Relaxed structures: Immm LiC(101) on Cm B4C(010)

5 cells of LiC(101) on 2 of B4C(010), with [1-3-1] along [101]; the film is strained by +4.0% and −3.8% in the plane and +0.0% along its normal. The learned potential PET-MAD placed the film on the substrate, for up to three pairs of terminations. DFT then relaxed up to 6 Å on each side of the interface, with the rest of the substrate held and the rest of the film rigid, and the same atoms of each slab alone.

The interface (144 B, 106 C and 70 Li atoms), relaxed in r2SCAN+rVV10:
320
Lattice="0.8306 7.6664 0 -10.0826 0 0 0 0 50.4" pbc="T T F"
B -7.078 4.873 6.549
B -2.037 4.873 6.549
B -5.673 5.702 6.542
B -0.632 5.702 6.542
B -5.674 4.168 7.076
B -0.633 4.168 7.076
B -7.071 6.408 7.085
B -2.03 6.408 7.085
B -6.783 1.477 7.603
B -1.742 1.477 7.603
B -5.524 6.823 7.837
B -0.483 6.823 7.837
B -7.187 3.764 7.852
B -2.145 3.764 7.852
C -8.024 5.303 7.882
B -4.579 5.272 7.862
C -2.983 5.303 7.882
B 0.462 5.272 7.862
C -5.774 0.559 7.964
C -0.733 0.559 7.964
C -7.809 2.388 7.955
C -2.768 2.388 7.955
B -5.618 4.009 8.798
B -0.577 4.009 8.798
B -7.111 6.585 8.795
B -2.07 6.585 8.795
B -5 1.019 9.212
B 0.041 1.019 9.212
B -8.55 1.908 9.219
B -3.508 1.908 9.219
B -7.123 4.847 9.301
B -2.081 4.847 9.301
B -5.606 5.761 9.285
B -0.565 5.761 9.285
B -8.56 0.198 9.762
B -3.519 0.198 9.762
B -5.004 2.723 9.769
B 0.037 2.723 9.769
B -5.045 0.007 10.658
B -0.004 0.007 10.658
B -7.541 1.413 10.661
B -2.5 1.413 10.661
C -5.901 1.499 10.667
C -0.86 1.499 10.667
B -8.512 2.926 10.655
B -3.47 2.926 10.655
C -7.828 4.381 10.661
C -2.786 4.381 10.661
B -8.908 5.317 10.705
B -3.866 5.317 10.705
C -4.94 6.261 10.654
C 0.101 6.261 10.654
B -8.553 0.189 11.567
B -3.511 0.189 11.567
B -5.011 2.734 11.559
B 0.03 2.734 11.559
B -7.108 4.849 12.018
B -2.067 4.849 12.018
B -5.611 5.756 12.032
B -0.57 5.756 12.032
B -5.003 1.016 12.095
B 0.039 1.016 12.095
B -8.547 1.923 12.081
B -3.506 1.923 12.081
B -5.617 4.022 12.546
B -0.575 4.022 12.546
B -7.117 6.567 12.554
B -2.075 6.567 12.554
C -5.735 0.557 13.454
C -0.693 0.557 13.454
B -6.824 1.486 13.454
B -1.782 1.486 13.454
C -7.887 2.435 13.454
C -2.846 2.435 13.454
B -7.147 3.832 13.454
B -2.106 3.832 13.454
C -8.003 5.339 13.454
B -4.614 5.252 13.454
C -2.962 5.339 13.454
B 0.427 5.252 13.454
B -5.578 6.772 13.454
B -0.537 6.772 13.454
B -5.617 4.022 14.363
B -0.575 4.022 14.363
B -7.117 6.567 14.354
B -2.075 6.567 14.354
B -5.003 1.016 14.814
B 0.039 1.016 14.814
B -8.547 1.923 14.828
B -3.506 1.923 14.828
B -7.108 4.849 14.891
B -2.067 4.849 14.891
B -5.611 5.756 14.877
B -0.57 5.756 14.877
B -8.553 0.189 15.341
B -3.511 0.189 15.341
B -5.011 2.734 15.35
B 0.03 2.734 15.35
B -7.55 1.418 16.25
B -2.509 1.418 16.25
C -5.897 1.506 16.25
C -0.856 1.506 16.25
B -8.514 2.938 16.25
B -3.473 2.938 16.25
C -7.84 4.39 16.25
C -2.799 4.39 16.25
B -8.929 5.319 16.25
B -3.888 5.319 16.25
C -4.951 6.268 16.25
C 0.09 6.268 16.25
B -4.211 7.665 16.25
B 0.83 7.665 16.25
B -8.553 0.189 17.159
B -3.511 0.189 17.159
B -5.011 2.734 17.15
B 0.03 2.734 17.15
B -7.108 4.849 17.61
B -2.067 4.849 17.61
B -5.611 5.756 17.623
B -0.57 5.756 17.623
B -5.003 1.016 17.686
B 0.039 1.016 17.686
B -8.547 1.923 17.673
B -3.506 1.923 17.673
B -5.617 4.022 18.137
B -0.575 4.022 18.137
B -7.117 6.567 18.146
B -2.075 6.567 18.146
C -5.738 0.55 19.044
C -0.695 0.551 19.034
B -6.82 1.492 19.039
B -1.782 1.487 19.023
C -7.884 2.443 19.048
C -2.842 2.441 19.031
B -2.107 3.842 19.047
B 0.43 5.247 19.05
C -8.006 5.341 19.048
C -2.965 5.346 19.035
B -0.539 6.762 19.048
B -7.148 3.847 19.059
B -4.613 5.251 19.053
B -5.581 6.762 19.054
B -0.58 4.027 19.948
B -7.116 6.55 19.941
B -2.074 6.554 19.934
B -5.62 4.03 19.96
B -5.014 1.006 20.399
B 0.031 1.001 20.382
B -8.53 1.945 20.421
B -3.5 1.936 20.391
B -7.114 4.851 20.533
B -2.086 4.859 20.498
B -0.562 5.74 20.489
B -5.6 5.756 20.509
B -8.548 0.196 20.924
B -3.504 0.198 20.915
B -5.02 2.718 20.947
B 0.018 2.719 20.961
B -7.532 1.435 21.842
C -5.89 1.483 21.837
B -2.48 1.456 21.784
C -0.863 1.466 21.778
B -3.451 2.98 21.807
C -2.848 4.399 21.78
C 0.104 6.229 21.821
B 0.794 7.589 21.81
B -8.492 2.974 21.876
C -7.837 4.399 21.865
C -4.946 6.268 21.858
B -4.233 7.624 21.862
B -3.891 5.329 22.03
B -8.918 5.309 22.077
B -8.61 0.284 22.633
B -3.524 0.348 22.613
B -5.005 2.703 22.692
B -0.005 2.659 22.692
Li -1.202 4.933 22.973
B -0.049 0.966 23.237
B -3.439 1.956 23.245
B -4.976 1.039 23.289
B -8.576 1.861 23.29
Li -6.487 5.989 23.254
Li -6.934 3.659 23.68
Li -4.339 4.197 24.315
C -0.677 0.404 24.533
C -2.876 2.612 24.526
C -8.326 2.289 24.747
C -5.358 0.778 24.755
Li -0.575 2.586 25.024
C -5.983 4.99 25.367
C -2.603 3.309 25.519
C -7.01 5.664 25.608
C -0.194 7.632 25.64
C -8.529 2.701 25.898
C -5.268 0.795 25.99
Li -8.014 7.624 26.005
Li -2.932 1.103 26.207
Li -6.338 2.749 26.341
Li -4.597 6.392 26.268
Li -8.934 4.819 26.457
Li -2.506 3.952 27.556
Li -0.286 7.139 27.703
Li -6.476 5.491 27.838
Li -4.969 0.9 28.036
Li -8.752 2.462 27.956
C -0.621 5.093 28.393
C -4.098 5.416 28.377
C -9.259 0.446 28.494
C -2.662 0.807 28.512
C -3.06 1.991 28.538
C -0.217 3.912 28.48
C -8.031 6.926 28.465
C -6.475 2.36 28.627
C -6.892 3.538 28.58
C -4.62 6.535 28.582
Li -0.757 1.899 29.203
Li -4.529 3.45 29.22
Li -2.219 6.445 29.192
Li -6.991 0.32 29.26
Li -8.46 4.969 29.31
Li -2.981 1.365 30.789
Li -6.847 2.898 30.789
Li -0.632 4.432 30.789
Li -4.499 5.965 30.789
Li -8.366 7.498 30.789
C -7.272 0.917 31.511
C -0.718 1.247 31.494
C -1.056 2.45 31.511
C -4.585 2.78 31.494
C -4.923 3.984 31.511
C -8.451 4.313 31.494
C -8.79 5.517 31.511
C -2.236 5.847 31.494
C -2.574 7.05 31.511
C -6.103 7.38 31.494
Li -5.016 0.801 32.217
Li -8.883 2.334 32.217
Li -2.667 3.867 32.217
Li -6.534 5.401 32.217
Li -0.318 6.934 32.217
Li -7.262 0.309 33.762
Li -1.046 1.842 33.762
Li -4.913 3.376 33.762
Li -8.78 4.909 33.762
Li -2.564 6.442 33.762
C -4.999 0.191 34.467
C -5.338 1.394 34.484
C -8.866 1.724 34.467
C -9.205 2.928 34.484
C -2.65 3.257 34.467
C -2.989 4.461 34.484
C -6.517 4.79 34.467
C -6.856 5.994 34.484
C -0.302 6.324 34.467
C -0.64 7.527 34.484
Li -3.082 1.278 35.19
Li -6.949 2.811 35.19
Li -0.733 4.345 35.19
Li -4.6 5.878 35.19
Li -8.467 7.411 35.19
Li -5.328 0.786 36.735
Li -9.195 2.32 36.735
Li -2.979 3.853 36.735
Li -6.846 5.386 36.735
Li -0.63 6.919 36.735
C -3.065 0.668 37.44
C -6.932 2.201 37.44
C -0.716 3.734 37.44
C -4.583 5.268 37.44
C -8.45 6.801 37.44
C -9.619 0.338 37.457
C -3.404 1.871 37.457
C -7.271 3.405 37.457
C -1.055 4.938 37.457
C -4.922 6.471 37.457
Li -7.363 0.222 38.163
Li -1.148 1.755 38.163
Li -5.014 3.288 38.163
Li -8.881 4.822 38.163
Li -2.666 6.355 38.163
Li -3.401 1.258 39.696
Li -7.269 2.792 39.696
Li -1.053 4.325 39.696
Li -4.92 5.858 39.696
Li -8.787 7.391 39.696
C -7.737 0.788 40.425
C -1.078 1.156 40.394
C -1.521 2.322 40.425
C -4.945 2.689 40.394
C -5.388 3.855 40.425
C -8.812 4.223 40.394
C -9.255 5.388 40.425
C -2.596 5.756 40.394
C -3.039 6.921 40.425
C -6.463 7.289 40.394
Li -5.424 0.679 41.141
Li -9.291 2.212 41.141
Li -3.075 3.746 41.141
Li -6.942 5.279 41.141
Li -0.727 6.812 41.141
Li -7.674 0.193 42.679
Li -1.458 1.726 42.679
Li -5.325 3.259 42.679
Li -9.192 4.793 42.679
Li -2.976 6.326 42.679
C -5.396 0.09 43.384
C -5.83 1.261 43.412
C -9.263 1.624 43.384
C -9.697 2.794 43.412
C -3.047 3.157 43.384
C -3.482 4.327 43.412
C -6.914 4.69 43.384
C -7.348 5.861 43.412
C -0.698 6.224 43.384
C -1.133 7.394 43.412
Li -3.574 1.146 43.923
Li -7.441 2.679 43.923
Li -1.225 4.212 43.923
Li -5.092 5.746 43.923
Li -8.959 7.279 43.923

The strained slab of Immm LiC(101) alone (70 C and 70 Li atoms), relaxed in r2SCAN+rVV10:
140
Lattice="0.8306 7.6664 0 -10.0826 0 0 0 0 32" pbc="T T F"
Li -6.841 0.452 6.537
Li -0.626 1.985 6.537
Li -4.492 3.519 6.537
Li -8.36 5.052 6.537
Li -2.144 6.585 6.537
C -4.571 0.345 7.041
C -8.438 1.878 7.041
C -2.222 3.411 7.041
C -6.089 4.944 7.041
C 0.127 6.478 7.041
C -5.003 1.517 7.073
C -8.87 3.051 7.073
C -2.654 4.584 7.073
C -6.521 6.117 7.073
C -0.305 7.65 7.073
Li -2.712 1.417 7.788
Li -6.579 2.951 7.788
Li -0.363 4.484 7.788
Li -4.23 6.017 7.788
Li -8.097 7.55 7.788
Li -4.963 0.922 9.332
Li -8.83 2.455 9.332
Li -2.615 3.988 9.332
Li -6.481 5.522 9.332
Li -0.266 7.055 9.332
C -2.647 0.815 10.04
C -6.514 2.349 10.041
C -0.298 3.882 10.04
C -4.165 5.415 10.041
C -8.032 6.948 10.041
C -9.296 0.454 10.065
C -3.081 1.988 10.065
C -6.948 3.521 10.065
C -0.732 5.054 10.065
C -4.599 6.588 10.065
Li -6.976 0.349 10.774
Li -0.76 1.882 10.774
Li -4.627 3.416 10.774
Li -8.494 4.949 10.774
Li -2.279 6.482 10.774
Li -3.025 1.376 12.315
Li -6.892 2.91 12.315
Li -0.676 4.443 12.315
Li -4.543 5.976 12.315
Li -8.41 7.51 12.315
C -7.316 0.928 13.038
C -0.762 1.258 13.02
C -1.1 2.462 13.038
C -4.629 2.791 13.02
C -4.967 3.995 13.038
C -8.495 4.325 13.02
C -8.834 5.528 13.038
C -2.28 5.858 13.02
C -2.619 7.061 13.038
C -6.147 7.391 13.02
Li -5.06 0.812 13.744
Li -8.927 2.345 13.744
Li -2.711 3.878 13.744
Li -6.578 5.412 13.744
Li -0.363 6.945 13.744
Li -7.306 0.32 15.288
Li -1.091 1.854 15.288
Li -4.957 3.387 15.288
Li -8.824 4.92 15.288
Li -2.609 6.453 15.288
C -5.043 0.202 15.993
C -5.382 1.405 16.011
C -8.91 1.735 15.993
C -9.249 2.939 16.011
C -2.694 3.268 15.993
C -3.033 4.472 16.011
C -6.561 4.802 15.993
C -6.9 6.005 16.011
C -0.346 6.335 15.993
C -0.684 7.539 16.011
Li -3.126 1.289 16.717
Li -6.993 2.822 16.717
Li -0.777 4.356 16.717
Li -4.644 5.889 16.717
Li -8.511 7.422 16.717
Li -5.372 0.797 18.261
Li -9.239 2.331 18.261
Li -3.023 3.864 18.261
Li -6.89 5.397 18.261
Li -0.674 6.931 18.261
C -9.663 0.349 18.984
C -3.109 0.679 18.966
C -3.448 1.883 18.984
C -6.976 2.212 18.966
C -7.315 3.416 18.984
C -0.76 3.746 18.966
C -1.099 4.949 18.984
C -4.627 5.279 18.966
C -4.966 6.482 18.984
C -8.494 6.812 18.966
Li -7.407 0.233 19.69
Li -1.192 1.766 19.69
Li -5.059 3.3 19.69
Li -8.925 4.833 19.69
Li -2.71 6.366 19.69
Li -3.446 1.27 21.222
Li -7.313 2.803 21.222
Li -1.097 4.336 21.222
Li -4.964 5.869 21.222
Li -8.831 7.403 21.222
C -1.122 1.167 21.921
C -4.989 2.7 21.921
C -8.856 4.234 21.921
C -2.64 5.767 21.921
C -6.507 7.3 21.921
C -7.781 0.8 21.951
C -1.565 2.333 21.951
C -5.432 3.866 21.951
C -9.299 5.399 21.951
C -3.083 6.933 21.951
Li -5.468 0.69 22.667
Li -9.335 2.224 22.667
Li -3.119 3.757 22.667
Li -6.986 5.29 22.667
Li -0.771 6.823 22.667
Li -7.718 0.204 24.206
Li -1.502 1.737 24.206
Li -5.369 3.271 24.206
Li -9.236 4.804 24.206
Li -3.02 6.337 24.206
C -5.44 0.102 24.91
C -5.874 1.272 24.938
C -9.307 1.635 24.91
C -9.741 2.805 24.938
C -3.091 3.168 24.91
C -3.526 4.338 24.938
C -6.958 4.701 24.91
C -7.393 5.872 24.938
C -0.742 6.235 24.91
C -1.177 7.405 24.938
Li -3.618 1.157 25.449
Li -7.485 2.69 25.449
Li -1.269 4.223 25.449
Li -5.136 5.757 25.449
Li -9.003 7.29 25.449

The interface (144 B, 106 C and 70 Li atoms), relaxed in r2SCAN+rVV10:
320
Lattice="0.8306 7.6664 0 -10.0826 0 0 0 0 50.4" pbc="T T F"
B -8.148 0.155 6.604
B -3.107 0.155 6.604
B -8.437 1.666 6.853
B -3.396 1.666 6.853
B -9.61 0.518 7.233
B -4.569 0.518 7.233
B -7.136 6.344 7.346
B -2.095 6.344 7.346
B -7.037 1.214 7.697
B -1.996 1.214 7.697
C -7.85 2.494 7.998
C -2.809 2.494 7.998
C -5.767 0.466 8.089
C -0.726 0.466 8.089
B -5.606 6.657 8.143
B -0.565 6.657 8.143
B -7.181 3.897 8.153
B -2.14 3.897 8.153
C -8.033 5.29 8.15
C -2.992 5.29 8.15
B -4.647 5.214 8.263
B 0.395 5.214 8.263
B -5.651 4.025 9.027
B -0.61 4.025 9.027
B -7.118 6.535 9.098
B -2.076 6.535 9.098
B -5.028 1.012 9.447
B 0.013 1.012 9.447
B -8.519 1.953 9.437
B -3.478 1.953 9.437
B -7.12 4.85 9.606
B -2.079 4.85 9.606
B -5.651 5.741 9.614
B -0.61 5.741 9.614
B -8.549 0.205 9.985
B -3.508 0.205 9.985
B -5.026 2.73 9.969
B 0.015 2.73 9.969
B -5.047 0.014 10.894
B -0.006 0.014 10.894
B -7.539 1.423 10.874
B -2.498 1.423 10.874
C -5.902 1.492 10.874
C -0.86 1.492 10.874
B -8.513 2.927 10.89
B -3.472 2.927 10.89
C -7.85 4.367 10.932
C -2.809 4.367 10.932
B -8.925 5.31 10.934
B -3.884 5.31 10.934
C -4.933 6.282 10.923
C 0.108 6.282 10.923
B -8.553 0.189 11.801
B -3.511 0.189 11.801
B -5.011 2.734 11.793
B 0.03 2.734 11.793
B -5.003 1.016 12.329
B 0.039 1.016 12.329
B -8.547 1.923 12.315
B -3.506 1.923 12.315
B -7.108 4.849 12.252
B -2.067 4.849 12.252
B -5.611 5.756 12.265
B -0.57 5.756 12.265
B -5.617 4.022 12.779
B -0.575 4.022 12.779
B -7.117 6.567 12.788
B -2.075 6.567 12.788
C -5.735 0.557 13.688
C -0.693 0.557 13.688
B -6.824 1.486 13.688
B -1.782 1.486 13.688
C -7.887 2.435 13.688
C -2.846 2.435 13.688
B -7.147 3.832 13.688
B -2.106 3.832 13.688
C -8.003 5.339 13.688
B -4.614 5.252 13.688
C -2.962 5.339 13.688
B 0.427 5.252 13.688
B -5.578 6.772 13.688
B -0.537 6.772 13.688
B -5.617 4.022 14.597
B -0.575 4.022 14.597
B -7.117 6.567 14.588
B -2.075 6.567 14.588
B -5.003 1.016 15.047
B 0.039 1.016 15.047
B -8.547 1.923 15.061
B -3.506 1.923 15.061
B -7.108 4.849 15.124
B -2.067 4.849 15.124
B -5.611 5.756 15.111
B -0.57 5.756 15.111
B -8.553 0.189 15.575
B -3.511 0.189 15.575
B -5.011 2.734 15.584
B 0.03 2.734 15.584
B -7.55 1.418 16.484
B -2.509 1.418 16.484
C -5.897 1.506 16.484
C -0.856 1.506 16.484
B -8.514 2.938 16.484
B -3.473 2.938 16.484
C -7.84 4.39 16.484
C -2.799 4.39 16.484
B -8.929 5.319 16.484
B -3.888 5.319 16.484
C -4.951 6.268 16.484
C 0.09 6.268 16.484
B -4.211 7.665 16.484
B 0.83 7.665 16.484
B -8.553 0.189 17.392
B -3.511 0.189 17.392
B -5.011 2.734 17.384
B 0.03 2.734 17.384
B -7.108 4.849 17.843
B -2.067 4.849 17.843
B -5.003 1.016 17.92
B 0.039 1.016 17.92
B -8.547 1.923 17.906
B -3.506 1.923 17.906
B -5.611 5.756 17.857
B -0.57 5.756 17.857
B -5.617 4.022 18.371
B -0.575 4.022 18.371
B -7.117 6.567 18.379
B -2.075 6.567 18.379
C -5.773 0.534 19.22
C -0.715 0.548 19.249
B -6.852 1.477 19.248
B -1.808 1.473 19.249
C -2.831 2.458 19.243
C -7.887 2.457 19.267
B -2.104 3.847 19.278
B -7.152 3.852 19.296
C -8.004 5.341 19.305
B -4.614 5.255 19.292
C -2.962 5.344 19.281
B 0.432 5.261 19.307
B -5.59 6.757 19.285
B -0.538 6.764 19.3
B -5.623 4.032 20.19
B -0.583 4.045 20.203
B -7.128 6.564 20.205
B -2.083 6.562 20.201
B -5.008 0.99 20.519
B -3.537 1.886 20.544
B 0.024 1.031 20.569
B -8.587 1.939 20.598
B -2.099 4.849 20.72
B -5.592 5.761 20.744
B -7.107 4.844 20.781
B -0.555 5.773 20.769
B -5.009 2.684 21.044
B -8.602 0.218 21.146
B -3.553 0.194 21.105
B 0.024 2.731 21.114
B -7.592 1.44 21.947
B -5.08 0.047 21.971
B -0.06 0.079 22.027
C -5.94 1.438 21.974
B -2.585 1.386 21.952
C -0.918 1.468 22.043
B -3.522 2.811 21.994
C -2.866 4.261 22.02
B -8.551 2.885 22.083
C -4.891 6.286 22.132
C -7.821 4.368 22.197
B -3.943 5.213 22.346
B -8.904 5.316 22.3
C 0.126 6.323 22.297
B -5.05 2.531 22.744
B -0.045 2.587 22.852
B -1.852 4.546 23.097
Li -6.93 7.114 23.357
B -0.787 5.724 23.54
B -6.882 4.688 23.567
B -5.37 5.535 23.563
B -5.487 3.681 23.824
B -0.6 3.773 23.935
Li -4.146 1.246 24.354
Li -8.436 2.604 24.412
Li -1.1 0.476 24.603
C -4.787 6.314 24.77
C -6.549 3.676 24.901
C -0.283 4.814 24.949
C -8.665 0.403 25.013
Li -2.562 5.082 25.121
C -7.413 4.583 25.281
C -0.638 6.045 25.268
C -2.634 1.792 25.647
C -9.364 1.133 25.748
C -3.038 2.976 25.71
C -4.166 6.917 25.676
Li -8.556 6.15 25.985
Li -6.832 0.579 26.121
Li -4.711 4.322 26.153
Li -0.726 2.665 26.288
Li -2.139 7.484 26.354
Li -7.095 4.027 27.495
Li -0.67 5.541 27.714
Li -3.022 2.432 27.83
Li -4.413 6.979 27.827
Li -9.245 0.96 27.862
C -6.874 0.802 28.356
C -7.338 1.964 28.392
C -1.108 3.55 28.447
C -4.622 3.848 28.438
C -5.094 5.006 28.422
C -8.517 5.422 28.415
C -8.898 6.613 28.447
C -2.202 6.925 28.509
C -3.447 0.435 28.572
C -0.704 2.373 28.553
Li -6.586 6.455 29.122
Li -1.162 0.353 29.221
Li -5.045 1.864 29.183
Li -8.872 3.423 29.191
Li -2.688 4.92 29.175
Li -7.29 1.347 30.732
Li -1.074 2.88 30.732
Li -4.941 4.414 30.732
Li -8.808 5.947 30.732
Li -2.592 7.48 30.732
C -5.027 1.229 31.437
C -8.893 2.762 31.437
C -2.678 4.295 31.437
C -6.545 5.829 31.437
C -0.329 7.362 31.437
C -1.498 0.899 31.454
C -5.365 2.432 31.454
C -9.232 3.966 31.454
C -3.017 5.499 31.454
C -6.883 7.032 31.454
Li -9.325 0.783 32.16
Li -3.109 2.316 32.16
Li -6.976 3.849 32.16
Li -0.76 5.382 32.16
Li -4.627 6.916 32.16
Li -1.488 0.291 33.705
Li -5.355 1.824 33.705
Li -9.222 3.357 33.705
Li -3.007 4.891 33.705
Li -6.873 6.424 33.705
C -9.308 0.172 34.41
C -9.647 1.376 34.427
C -3.092 1.706 34.41
C -3.431 2.909 34.427
C -6.959 3.239 34.41
C -7.298 4.443 34.427
C -0.744 4.772 34.41
C -1.082 5.976 34.427
C -4.611 6.306 34.41
C -4.949 7.509 34.427
Li -7.391 1.26 35.133
Li -1.175 2.793 35.133
Li -5.042 4.326 35.133
Li -8.909 5.859 35.133
Li -2.693 7.393 35.133
Li -9.637 0.768 36.678
Li -3.421 2.301 36.678
Li -7.288 3.834 36.678
Li -1.073 5.368 36.678
Li -4.939 6.901 36.678
C -3.846 0.32 37.4
C -7.374 0.65 37.383
C -7.713 1.853 37.4
C -1.158 2.183 37.383
C -1.497 3.386 37.4
C -5.025 3.716 37.383
C -5.364 4.92 37.4
C -8.892 5.249 37.383
C -9.231 6.453 37.4
C -2.676 6.783 37.383
Li -1.59 0.203 38.106
Li -5.457 1.737 38.106
Li -9.323 3.27 38.106
Li -3.108 4.803 38.106
Li -6.975 6.337 38.106
Li -7.711 1.24 39.639
Li -1.495 2.773 39.639
Li -5.362 4.307 39.639
Li -9.229 5.84 39.639
Li -3.013 7.373 39.639
C -5.387 1.138 40.337
C -9.254 2.671 40.337
C -3.038 4.204 40.337
C -6.905 5.737 40.337
C -0.69 7.271 40.337
C -1.963 0.77 40.368
C -5.83 2.304 40.368
C 0.386 3.837 40.368
C -3.481 5.37 40.368
C -7.348 6.903 40.368
Li -9.733 0.661 41.084
Li -3.517 2.194 41.084
Li -7.384 3.727 41.084
Li -1.169 5.261 41.084
Li -5.035 6.794 41.084
Li -1.9 0.175 42.622
Li -5.767 1.708 42.622
Li -9.634 3.241 42.622
Li -3.418 4.774 42.622
Li -7.285 6.308 42.622
C -9.705 0.072 43.327
C -3.489 1.605 43.327
C -7.356 3.139 43.327
C -1.14 4.672 43.327
C -5.007 6.205 43.327
C -0.057 1.242 43.355
C -3.924 2.776 43.355
C -7.79 4.309 43.355
C -1.575 5.842 43.355
C -5.442 7.375 43.355
Li -7.883 1.127 43.866
Li -1.667 2.661 43.866
Li -5.534 4.194 43.866
Li -9.401 5.727 43.866
Li -3.185 7.261 43.866
